Relaxed point defects in InGaAs2 (R3m)

Each is one defect in a periodic cell, named by the atoms that it adds and removes. Nearby atoms may have rearranged, and its site needn't be the most stable one. Unless it was free, the lattice is the bulk crystal's, which may come from another functional.

As in place of one In atom (As51Ga25In24, charge +2), relaxed in r2SCAN+rVV10:
100
Lattice="10.3665 5.9851 -6.7947 -10.3665 5.9851 -6.7947 0 11.9702 6.7947" pbc="T T T"
As -0.001 11.975 -11.109
Ga -2.128 10.747 -10.282
Ga 2.124 10.747 -10.274
Ga -0.003 14.428 -10.269
As -4.185 7.185 -7.789
As 0.001 7.167 -7.796
As 4.186 7.192 -7.788
As -6.242 10.735 -7.786
As 6.232 10.739 -7.784
As -2.049 10.788 -7.842
As 2.033 10.794 -7.838
As -0.003 14.325 -7.833
As -4.159 14.372 -7.793
As 4.159 14.372 -7.79
As -2.045 17.991 -7.786
As 2.049 17.984 -7.785
As -8.374 7.13 -7.728
As 8.383 7.139 -7.727
As 0.012 21.647 -7.729
In -4.129 9.589 -6.842
In -0.009 9.563 -6.832
In 4.115 9.595 -6.84
In -2.088 13.168 -6.831
In 2.083 13.175 -6.829
In -0.002 16.727 -6.839
As -6.188 5.988 -4.166
As -2.073 5.996 -4.195
As 2.066 5.997 -4.195
As 6.185 5.992 -4.171
As -8.279 9.605 -4.165
As -4.135 9.586 -4.207
As -0.003 9.583 -4.203
As 4.13 9.59 -4.208
As 8.274 9.608 -4.166
As -6.214 13.166 -4.195
As -2.072 13.167 -4.202
As 2.069 13.168 -4.201
As 6.214 13.172 -4.194
As 0.001 16.745 -4.206
As -4.142 16.753 -4.195
As 4.145 16.757 -4.195
As -2.087 20.326 -4.173
As 2.091 20.325 -4.168
Ga -4.109 4.776 -3.423
Ga -0.002 4.817 -3.439
Ga 4.109 4.78 -3.425
Ga -6.196 8.396 -3.427
Ga -2.068 8.388 -3.444
Ga 2.066 8.389 -3.443
Ga 6.195 8.396 -3.431
Ga -8.287 12.011 -3.423
Ga -4.138 11.975 -3.442
Ga -0.001 11.973 -3.445
Ga 4.14 11.978 -3.443
Ga 8.289 12.013 -3.423
Ga -6.196 15.549 -3.439
Ga -2.07 15.554 -3.443
Ga 2.075 15.555 -3.444
Ga 6.207 15.557 -3.444
Ga -4.173 19.13 -3.429
Ga 0.001 19.13 -3.435
Ga 4.18 19.132 -3.426
As -0.001 4.828 -0.994
As -2.074 8.378 -1.005
As 2.077 8.382 -1.005
As -4.146 11.969 -1.003
As 0.006 11.971 -1.002
As 4.157 11.974 -1.005
As -6.179 15.54 -0.994
As -2.066 15.561 -1.004
As 2.082 15.566 -1.005
As 6.196 15.551 -0.999
In -2.036 3.626 0.019
In 2.027 3.617 0.019
In -4.132 7.172 -0.028
In 0.004 7.231 0.003
In 4.134 7.167 -0.032
In -6.222 10.792 -0.029
In -2.07 10.774 -0.046
In 2.085 10.776 -0.044
In 6.231 10.79 -0.032
In -4.1 14.341 0.004
In 4.12 14.347 0.001
In -8.241 14.382 0.016
In 0.01 14.368 -0.043
In 8.257 14.392 0.011
In -6.212 17.903 0.018
In -2.09 17.949 -0.032
In 6.219 17.914 0.013
In 2.092 17.954 -0.03
As 0.001 7.229 2.65
As -2.082 10.77 2.598
As 2.095 10.768 2.598
As 4.114 14.349 2.648
As 0.004 14.388 2.601
As -4.106 14.346 2.652
Ga 0.007 9.647 3.346
Ga -2.008 13.138 3.348
Ga 2.023 13.138 3.342
As 0.003 11.973 6.731

One As vacancy (As49Ga25In25, charge +3), relaxed in r2SCAN+rVV10:
99
Lattice="10.3665 5.9851 -6.7947 -10.3665 5.9851 -6.7947 0 11.9702 6.7947" pbc="T T T"
As -0.013 11.96 -10.963
Ga -2.079 10.764 -10.211
Ga 2.062 10.765 -10.231
Ga -0.01 14.352 -10.229
As 0.002 7.137 -7.787
As -8.304 7.169 -7.764
As -4.152 7.158 -7.775
As 4.148 7.156 -7.779
As 8.291 7.176 -7.759
As -6.239 10.772 -7.778
As -2.085 10.758 -7.777
As 2.076 10.757 -7.795
As 6.236 10.777 -7.777
As -4.174 14.373 -7.782
As -0.005 14.362 -7.792
As 4.173 14.37 -7.785
As -2.088 17.958 -7.781
As 2.09 17.954 -7.774
As -0.001 21.539 -7.759
In 0 9.547 -6.871
In -2.088 13.166 -6.863
In 2.082 13.163 -6.876
In -6.228 5.984 -6.794
In 6.221 5.983 -6.787
In -8.292 9.558 -6.793
In -4.157 9.565 -6.824
In 4.15 9.568 -6.839
In 8.289 9.567 -6.795
In 0 16.753 -6.838
In -2.068 20.341 -6.789
In 2.069 20.339 -6.796
In -0.007 23.93 -6.79
As -6.235 5.978 -4.173
As -2.085 5.981 -4.179
As 2.072 5.976 -4.187
As 6.221 5.978 -4.167
As -0.004 9.533 -4.206
As -8.306 9.563 -4.172
As -4.18 9.555 -4.196
As 4.17 9.554 -4.212
As 8.286 9.566 -4.172
As -6.231 13.155 -4.18
As -2.112 13.181 -4.196
As 2.093 13.175 -4.211
As 6.215 13.162 -4.177
As -4.155 16.758 -4.186
As -0.007 16.781 -4.212
As 4.142 16.752 -4.173
As -2.076 20.346 -4.168
As 2.063 20.344 -4.173
Ga -0.009 11.961 -3.952
Ga -2.116 8.383 -3.467
Ga 2.112 8.378 -3.479
Ga -4.167 11.926 -3.464
Ga 4.155 11.922 -3.478
Ga -2.055 15.59 -3.475
Ga 2.039 15.585 -3.475
Ga -4.168 4.805 -3.411
Ga -0.005 4.831 -3.399
Ga 4.152 4.804 -3.414
Ga -6.246 8.36 -3.424
Ga 6.233 8.361 -3.426
Ga -8.288 11.937 -3.408
Ga 8.273 11.944 -3.415
Ga -6.186 15.532 -3.406
Ga 6.179 15.534 -3.385
Ga -4.128 19.143 -3.411
Ga 4.117 19.142 -3.413
Ga -0.005 19.162 -3.429
As 0.001 4.764 -0.974
As -2.009 8.369 -1.017
As 2.013 8.359 -1.028
As -4.124 12.015 -1.014
As 4.117 12.013 -1.027
As -2.12 15.508 -1.026
As 2.105 15.496 -1.026
As -6.237 15.565 -0.98
As 6.229 15.559 -0.963
In 0.001 7.125 0.047
In -4.137 7.182 -0.012
In 4.136 7.175 -0.016
In -6.214 10.766 -0.006
In 6.211 10.777 -0.021
In -4.195 14.381 0.045
In 4.182 14.374 0.047
In -2.079 17.94 -0.014
In 2.079 17.928 -0.022
In 2.371 10.586 0.141
In -0.01 14.71 0.142
In -2.37 10.595 0.155
As -0.006 7.152 2.653
As -2.071 10.774 2.711
As 2.055 10.774 2.695
As -4.176 14.371 2.653
As -0.008 14.352 2.697
As 4.161 14.37 2.651
Ga -0.003 9.522 3.411
Ga -2.12 13.191 3.411
Ga 2.107 13.186 3.405

Ga in place of one As atom (As49Ga26In25, charge -2), relaxed in r2SCAN+rVV10:
100
Lattice="10.3665 5.9851 -6.7947 -10.3665 5.9851 -6.7947 0 11.9702 6.7947" pbc="T T T"
In -0.008 11.969 -13.5
Ga -0.014 11.972 -10.957
Ga 0.017 14.278 -10.256
Ga -1.999 10.806 -10.248
Ga 1.99 10.828 -10.239
As -8.328 7.163 -7.823
As -4.17 7.177 -7.79
As -0.002 7.2 -7.781
As 4.165 7.176 -7.791
As 8.316 7.163 -7.828
As -6.231 10.757 -7.794
As -2.107 10.752 -7.781
As 2.111 10.753 -7.773
As 6.234 10.758 -7.792
As -4.13 14.353 -7.781
As 0.004 14.403 -7.785
As 4.136 14.358 -7.783
As -2.067 17.97 -7.793
As 2.067 17.976 -7.791
As -0.006 21.577 -7.822
In -6.257 6.002 -6.799
In 6.249 5.998 -6.797
In -8.294 9.54 -6.802
In 8.292 9.536 -6.798
In -4.156 9.57 -6.793
In 0.001 9.611 -6.825
In 4.161 9.567 -6.787
In -2.039 13.151 -6.83
In 2.048 13.153 -6.825
In 0.001 16.768 -6.793
In -2.048 20.363 -6.797
In 2.037 20.369 -6.796
As -6.222 5.976 -4.167
As -2.07 5.985 -4.19
As 2.062 5.984 -4.19
As 6.215 5.967 -4.166
As -8.297 9.601 -4.17
As -4.158 9.573 -4.164
As 0 9.579 -4.187
As 4.163 9.565 -4.159
As 8.308 9.585 -4.167
As -6.219 13.179 -4.192
As -2.072 13.168 -4.191
As 2.072 13.168 -4.187
As 6.214 13.173 -4.191
As -4.159 16.749 -4.192
As -0.004 16.775 -4.165
As 4.146 16.754 -4.191
As -2.102 20.342 -4.165
As 2.08 20.36 -4.165
Ga -4.154 4.805 -3.443
Ga -0.005 4.788 -3.439
Ga 4.144 4.802 -3.445
Ga -6.236 8.373 -3.435
Ga -2.073 8.381 -3.437
Ga 2.074 8.379 -3.435
Ga 6.247 8.364 -3.43
Ga -8.284 11.971 -3.441
Ga -4.147 11.973 -3.438
Ga 0.001 11.972 -3.434
Ga 4.146 11.968 -3.436
Ga 8.279 11.959 -3.446
Ga -6.228 15.563 -3.437
Ga -2.075 15.563 -3.437
Ga 2.07 15.562 -3.437
Ga 6.214 15.56 -3.44
Ga -4.148 19.141 -3.44
Ga 4.125 19.149 -3.443
Ga -0.004 19.178 -3.431
As -0.003 4.76 -0.999
As -2.072 8.37 -0.996
As 2.072 8.368 -0.994
As -4.153 11.975 -0.996
As -0.002 11.969 -0.994
As 4.15 11.971 -0.994
As -6.246 15.572 -0.999
As -2.082 15.567 -0.995
As 2.077 15.564 -0.995
As 6.238 15.57 -1
In -4.155 7.17 -0.03
In -0.002 7.152 -0.032
In 4.156 7.168 -0.031
In -6.234 10.772 -0.03
In -2.08 10.768 -0.03
In 2.075 10.767 -0.029
In 6.233 10.771 -0.031
In -4.173 14.378 -0.035
In -0.004 14.37 -0.03
In 4.165 14.375 -0.033
In -2.081 17.971 -0.029
In 2.077 17.969 -0.03
As -0.006 7.168 2.594
As -2.081 10.775 2.596
As 2.063 10.774 2.599
As -4.171 14.376 2.59
As -0.01 14.363 2.597
As 4.151 14.371 2.594
Ga -2.102 13.178 3.345
Ga 2.081 13.177 3.348
Ga -0.009 9.556 3.35

In in place of one As atom (As49Ga25In26, charge -2), relaxed in r2SCAN+rVV10:
100
Lattice="10.3665 5.9851 -6.7947 -10.3665 5.9851 -6.7947 0 11.9702 6.7947" pbc="T T T"
In -0.012 11.971 -10.966
Ga -2.106 10.736 -10.219
Ga 2.105 10.764 -10.208
Ga 0.024 14.405 -10.223
As 8.291 7.177 -7.866
As -0.003 21.546 -7.855
As -8.297 7.178 -7.848
As -4.169 7.174 -7.784
As 0.001 7.202 -7.775
As 4.174 7.174 -7.788
As -2.124 10.74 -7.759
As -6.23 10.755 -7.791
As 6.241 10.752 -7.79
As -4.126 14.351 -7.774
As 0.007 14.422 -7.758
As 4.136 14.356 -7.776
As -2.063 17.974 -7.792
As 2.07 17.981 -7.787
As 2.135 10.741 -7.746
In -6.253 5.992 -6.796
In 6.255 5.991 -6.793
In -8.296 9.544 -6.798
In 8.301 9.534 -6.796
In -4.169 9.561 -6.77
In 0.004 9.612 -6.826
In 4.181 9.556 -6.765
In -2.037 13.149 -6.831
In 2.05 13.151 -6.825
In 0.003 16.785 -6.773
In -2.049 20.367 -6.793
In 2.045 20.373 -6.794
As -6.183 5.978 -4.167
As -2.057 5.984 -4.19
As 2.055 5.982 -4.192
As 6.18 5.965 -4.163
As -8.273 9.639 -4.166
As 0.002 9.58 -4.187
As 8.291 9.613 -4.166
As -6.211 13.188 -4.192
As -2.068 13.166 -4.191
As 2.074 13.166 -4.186
As 6.212 13.179 -4.193
As -4.162 16.739 -4.194
As 4.153 16.745 -4.193
As -2.126 20.301 -4.162
As 2.1 20.327 -4.165
As -4.159 9.57 -4.148
As 4.17 9.561 -4.141
As -0.002 16.779 -4.149
Ga -4.13 4.803 -3.441
Ga -0.001 4.785 -3.446
Ga 4.124 4.798 -3.443
Ga -6.233 8.375 -3.424
Ga -2.068 8.378 -3.435
Ga 2.074 8.378 -3.436
Ga 6.25 8.361 -3.418
Ga -8.273 11.997 -3.436
Ga -4.145 11.974 -3.436
Ga 0.004 11.971 -3.434
Ga 4.149 11.969 -3.434
Ga 8.271 11.974 -3.445
Ga -6.228 15.564 -3.444
Ga -2.075 15.56 -3.438
Ga 2.075 15.561 -3.436
Ga 6.218 15.559 -3.447
Ga -4.166 19.118 -3.433
Ga 4.138 19.131 -3.441
Ga -0.004 19.178 -3.42
As 0 4.753 -1.008
As -2.068 8.366 -0.995
As 2.075 8.364 -0.996
As -4.151 11.975 -0.997
As 0.001 11.969 -0.996
As 4.153 11.971 -0.993
As -6.247 15.572 -1.008
As -2.081 15.568 -0.998
As 2.08 15.564 -0.995
As 6.246 15.571 -1.008
In 0.002 7.143 -0.042
In -4.152 7.166 -0.032
In 4.158 7.167 -0.032
In -6.233 10.773 -0.031
In -2.078 10.767 -0.034
In 2.077 10.764 -0.033
In 6.239 10.773 -0.033
In -4.174 14.381 -0.046
In -0.002 14.37 -0.033
In 4.173 14.378 -0.042
In -2.078 17.97 -0.028
In 2.084 17.969 -0.03
As -0.005 7.158 2.579
As -2.078 10.775 2.591
As 2.065 10.775 2.593
As -4.18 14.382 2.573
As -0.006 14.36 2.591
As 4.157 14.374 2.579
Ga -0.008 9.543 3.323
Ga -2.115 13.186 3.313
Ga 2.093 13.182 3.33
In -0.008 11.97 6.742
